Crystal record: AgCuAuBr4 (I-4)

AgCuAuBr4 was modelled from AgCu2I4 (I-4; itself a constructed crystal) by replacing 50% of the Cu by Au in an ordered pattern, then replacing I by Br.

The geometry is from r2SCAN (VASP, 500 eV cutoff) under symmetry constraints. Values from PBEsol (VASP) and the machine-learned potential MACE-MPA-0 follow a separate relaxation.

Computing times, on virtual CPUs of a shared AMD EPYC server
Method | k-points | One run
r2SCAN (VASP) | 8×8×8 | not given
r2SCAN (GPAW) | 8×8×8 | 4.8 min on 8 CPUs
PBEsol (VASP) | 8×8×8 | not given
MACE-MPA-0 | n/a | under 1 s on 1 CPU
PBEsol+DMFT (w2dynamics) | 6×6×6 | not given
One run is the wall time to compute the 7-atom cell from scratch, at fixed geometry with those k-points, plus any analysis of its bands, orbitals and charges, which differs between methods. DMFT's k-points and times are for primitive cells, which can have fewer atoms, and one run covers its bands and all the iterations of its loop.

The formation energy's elemental references include the Br2 molecule. The density of states is a broadened average over interpolated bands, and can be 20% or more from the value at the Fermi level itself.

Tetragonal, I-4 (No. 82), with a = 5.920 Å, c = 11.060 Å
Cu 2b (0, 0, 1/2)
Au 2c (0, 1/2, 1/4)
Ag 2a (0, 0, 0)
Br 8g (0.290, 0.250, 0.1293)

Method | Formation energy (eV/atom) | Volume per atom (Å³) | Density of states within 0.4 eV of E_F (states/eV per atom)
r2SCAN | −0.364 | 27.68 | 0.83
PBEsol | −0.278 | 26.46 | 0.78
MACE-MPA-0 | −0.351 | 31.56 | n/a

It has no band gap in r2SCAN, and the states at the Fermi level are mainly Br p and Cu d. The tight-binding model GFN1-xTB disagrees on the density of states within 0.4 eV of E_F, giving 1.82 states/eV per atom. The hybrid HSE06 in the program VASP has no result, as it failed a test of convergence. Dynamical mean-field theory (PBEsol+DMFT in w2dynamics; U = 9.4 eV and J = 0.98 eV on Cu d; a static U of 3 eV on Br p) describes the paramagnet at 600 K. Such results depend on U and J, and some true Mott insulators stay metals. The paramagnet is a Fermi liquid. It has a mass enhancement of 1.0 and no large unscreened d moment.

At 0 K, MACE-MPA-0 finds a vibration that is very soft or unstable.